Relaxed structures: Fm-3m Al(111) on Fddd Ag2SO4(001)

13 cells of Al(111) on 3 of Ag2SO4(001), with [4-1-3] along [310]; the film is strained by +0.1% and −1.4% in the plane and +0.7% along its normal. The learned potential PET-MAD placed the film on the substrate, for up to three pairs of terminations. DFT then relaxed up to 6 Å on each side of the interface, with the rest of the substrate held and the rest of the film rigid, and the same atoms of each slab alone.

The interface (Ag36Al78O72S18), relaxed in r2SCAN+rVV10:
204
Lattice="-8.6615 -5.0776 0 8.6615 -5.0776 0 0 0 44.8" pbc="T T F"
O 2.289 -8.506 6.813
O -5.182 -6.733 6.815
O 0.593 -6.733 6.815
O -0.598 -3.429 6.813
O 5.176 -3.429 6.813
O -2.294 -1.655 6.815
S -4.33 -7.616 7.643
S 1.445 -7.616 7.643
S -1.443 -2.538 7.643
Ag -7.146 -5.847 7.737
Ag -1.372 -5.847 7.737
Ag 4.402 -5.847 7.737
Ag -4.394 -4.269 7.743
Ag 1.38 -4.269 7.743
Ag 7.154 -4.269 7.743
O 0.577 -8.482 8.518
O -3.454 -6.748 8.505
O 2.321 -6.748 8.505
O -2.311 -3.404 8.518
O 3.464 -3.404 8.518
O -0.567 -1.671 8.505
O -6.628 -5.943 10.104
O -0.854 -5.943 10.104
O 4.92 -5.943 10.104
O -4.922 -4.21 10.105
O 0.853 -4.21 10.105
O 6.627 -4.21 10.105
Ag 0.043 -8.341 10.889
Ag -2.936 -6.881 10.881
Ag 2.838 -6.881 10.881
Ag -2.844 -3.263 10.889
Ag 2.93 -3.263 10.889
Ag -0.049 -1.803 10.881
S -5.774 -5.077 10.958
S 0 -5.077 10.958
S 5.774 -5.077 10.958
O -4.93 -5.945 11.818
O 0.844 -5.945 11.818
O 6.618 -5.945 11.818
O -6.618 -4.21 11.818
O -0.844 -4.21 11.818
O 4.93 -4.21 11.818
O -0.599 -8.484 13.256
O -2.288 -6.749 13.256
O 3.487 -6.749 13.256
O -3.487 -3.407 13.256
O 2.288 -3.407 13.256
O 0.6 -1.671 13.256
S -1.444 -7.616 14.114
Ag -4.331 -5.776 14.114
Ag 1.444 -5.776 14.114
Ag 7.218 -5.776 14.114
Ag -7.218 -4.38 14.114
Ag -1.444 -4.38 14.114
Ag 4.331 -4.38 14.114
S -4.331 -2.539 14.114
S 1.444 -2.539 14.114
O -2.288 -8.484 14.972
O -0.599 -6.749 14.972
O 5.175 -6.749 14.972
O -5.175 -3.407 14.972
O 0.6 -3.407 14.972
O 2.288 -1.671 14.972
O 0.844 -9.287 16.41
O -3.731 -5.945 16.41
O 2.043 -5.945 16.41
O -2.043 -4.21 16.41
O 3.731 -4.21 16.41
O -0.844 -0.868 16.41
Ag -2.887 -8.314 17.268
Ag 2.887 -8.314 17.268
Ag 0 -6.918 17.268
S -2.887 -5.078 17.268
S 2.887 -5.078 17.268
Ag 0 -3.237 17.268
Ag -2.887 -1.841 17.268
Ag 2.887 -1.841 17.268
S 0 0 17.268
O -0.844 -9.287 18.127
O -2.043 -5.945 18.127
O 3.731 -5.945 18.127
O -3.731 -4.21 18.127
O 2.043 -4.21 18.127
O 0.844 -0.868 18.127
O 0.711 -6.629 19.502
O 2.337 -8.439 19.576
O -0.585 -3.501 19.59
O -2.423 -1.91 19.63
O 5.246 -3.307 19.849
O -5.125 -6.673 19.851
S 1.469 -7.55 20.412
Ag -7.302 -5.8 20.419
Ag 4.258 -5.655 20.355
Ag 7.302 -4.498 20.444
Ag 1.657 -4.271 20.356
Ag -1.353 -5.894 20.457
Ag -4.273 -4.238 20.462
S -1.46 -2.674 20.472
S -4.24 -7.498 20.718
O 0.533 -8.379 21.19
O 2.305 -6.711 21.314
O -0.66 -1.741 21.286
O -2.2 -3.614 21.388
O -3.368 -6.603 21.542
O 3.607 -3.262 21.645
O 5.245 -6.266 22.392
O -5.683 -4.052 22.486
O 1.033 -4.114 22.543
O -0.361 -6.134 22.759
O -7.393 -5.733 22.825
O 6.741 -4.398 22.85
S 5.924 -5.47 23.408
S 0.411 -5.098 23.418
S -6.56 -4.702 23.442
Ag -2.947 -3.597 23.812
Ag 3.388 -7.133 23.879
Ag -3.285 -6.269 23.985
Ag 3.271 -3.059 23.963
O 1.238 -8.78 24.177
O 1.486 -5.724 24.289
O 4.862 -4.883 24.312
O -1.902 -1.304 24.278
Ag -1.175 -7.907 24.433
O -0.492 -4.335 24.367
O -5.694 -5.346 24.492
Ag 0.683 -2.127 24.484
Al 1.089 -8.505 26.131
Al 1.761 -5.773 26.205
Al 4.465 -4.964 26.223
Al -2.169 -1.804 26.215
Al -2.954 -4.577 26.311
Al -0.318 -3.875 26.286
Al 3.803 -7.66 26.403
Al -3.593 -7.317 26.383
Al -5.597 -5.359 26.374
Al 2.405 -3.065 26.422
Al -0.89 -6.54 26.594
Al 7.092 -4.17 26.644
Al 0.41 -0.96 26.691
Al 3.302 -6.098 28.719
Al -4.019 -5.707 28.734
Al 1.284 -4.169 28.721
Al -6.023 -3.773 28.731
Al 3.971 -3.403 28.741
Al -3.353 -2.976 28.71
Al -2.035 -7.648 28.799
Al 0.688 -6.901 28.773
Al 5.947 -5.354 28.797
Al -1.382 -4.906 28.775
Al -0.705 -2.209 28.785
Al 1.999 -1.432 28.796
Al -0.017 -9.572 28.867
Al -0.461 -8.049 31.08
Al 2.204 -7.267 31.08
Al -5.125 -6.877 31.08
Al 4.869 -6.486 31.08
Al -2.46 -6.096 31.08
Al 7.534 -5.705 31.08
Al 0.205 -5.314 31.08
Al -7.124 -4.924 31.08
Al 2.87 -4.533 31.08
Al -4.459 -4.143 31.08
Al 5.535 -3.752 31.08
Al -1.794 -3.361 31.08
Al 0.871 -2.58 31.08
Al -1.572 -9.22 33.391
Al 1.093 -8.439 33.391
Al 3.758 -7.658 33.391
Al -3.571 -7.267 33.391
Al -0.905 -6.486 33.391
Al 1.76 -5.705 33.391
Al -5.569 -5.314 33.391
Al 4.425 -4.924 33.391
Al -2.904 -4.533 33.391
Al -0.239 -3.752 33.391
Al 2.426 -2.971 33.391
Al -2.238 -1.799 33.391
Al 0.427 -1.018 33.391
Al -0.011 -9.62 35.697
Al -2.01 -7.667 35.697
Al 0.655 -6.886 35.697
Al 3.32 -6.104 35.697
Al -4.009 -5.714 35.697
Al 5.985 -5.323 35.697
Al -1.343 -4.933 35.697
Al 1.322 -4.152 35.697
Al -6.007 -3.761 35.697
Al 3.987 -3.37 35.697
Al -3.342 -2.98 35.697
Al -0.677 -2.199 35.697
Al 1.988 -1.417 35.697
Al -0.445 -8.063 38.024
Al 2.22 -7.282 38.024
Al -5.109 -6.891 38.024
Al 4.885 -6.5 38.024
Al -2.444 -6.11 38.024
Al 7.55 -5.719 38.024
Al 0.221 -5.329 38.024
Al -7.108 -4.938 38.024
Al 2.886 -4.548 38.024
Al -4.443 -4.157 38.024
Al 5.551 -3.766 38.024
Al -1.778 -3.376 38.024
Al 0.888 -2.595 38.024

The strained slab of Fm-3m Al(111) alone (Al78), relaxed in r2SCAN+rVV10:
78
Lattice="-8.6615 -5.0776 0 8.6615 -5.0776 0 0 0 25.6" pbc="T T F"
Al 1.051 -8.474 7.027
Al 3.716 -7.693 7.027
Al -3.613 -7.303 7.027
Al -0.948 -6.521 7.027
Al 1.717 -5.74 7.027
Al -5.612 -5.35 7.027
Al 4.382 -4.959 7.027
Al -2.946 -4.569 7.027
Al 7.048 -4.178 7.027
Al -0.281 -3.787 7.027
Al 2.384 -3.006 7.027
Al -2.28 -1.835 7.027
Al 0.385 -1.053 7.027
Al -0.053 -9.641 9.363
Al -2.052 -7.688 9.363
Al 0.613 -6.907 9.363
Al 3.278 -6.125 9.363
Al -4.051 -5.735 9.362
Al 5.944 -5.344 9.363
Al -1.385 -4.954 9.363
Al 1.28 -4.172 9.363
Al -6.049 -3.782 9.362
Al 3.945 -3.391 9.363
Al -3.384 -3.001 9.363
Al -0.719 -2.219 9.363
Al 1.946 -1.438 9.363
Al -0.485 -8.087 11.646
Al 2.181 -7.306 11.646
Al -5.148 -6.915 11.646
Al 4.846 -6.524 11.646
Al -2.483 -6.134 11.646
Al 7.511 -5.743 11.646
Al 0.182 -5.353 11.646
Al -7.147 -4.962 11.646
Al 2.847 -4.571 11.646
Al -4.482 -4.181 11.646
Al 5.512 -3.79 11.646
Al -1.817 -3.4 11.646
Al 0.848 -2.619 11.646
Al 1.07 -8.477 13.957
Al 3.735 -7.696 13.957
Al -3.594 -7.306 13.957
Al -0.929 -6.524 13.957
Al 1.736 -5.743 13.957
Al -5.593 -5.353 13.957
Al 4.401 -4.962 13.957
Al -2.927 -4.571 13.957
Al 7.066 -4.181 13.957
Al -0.262 -3.79 13.957
Al 2.403 -3.009 13.957
Al -2.261 -1.837 13.957
Al 0.404 -1.056 13.957
Al -0.034 -9.658 16.263
Al -2.033 -7.705 16.263
Al 0.632 -6.924 16.263
Al 3.297 -6.143 16.263
Al -4.032 -5.752 16.263
Al 5.962 -5.362 16.263
Al -1.367 -4.971 16.263
Al 1.298 -4.19 16.263
Al -6.03 -3.799 16.263
Al 3.963 -3.409 16.263
Al -3.365 -3.018 16.263
Al -0.7 -2.237 16.263
Al 1.965 -1.456 16.263
Al -0.468 -8.101 18.59
Al 2.197 -7.32 18.59
Al -5.132 -6.929 18.59
Al 4.862 -6.539 18.59
Al -2.467 -6.148 18.59
Al 0.198 -5.367 18.59
Al -7.131 -4.976 18.59
Al 2.863 -4.586 18.59
Al -4.466 -4.195 18.59
Al 5.528 -3.805 18.59
Al -1.801 -3.414 18.59
Al 0.864 -2.633 18.59
Al -1.134 -0.68 18.59
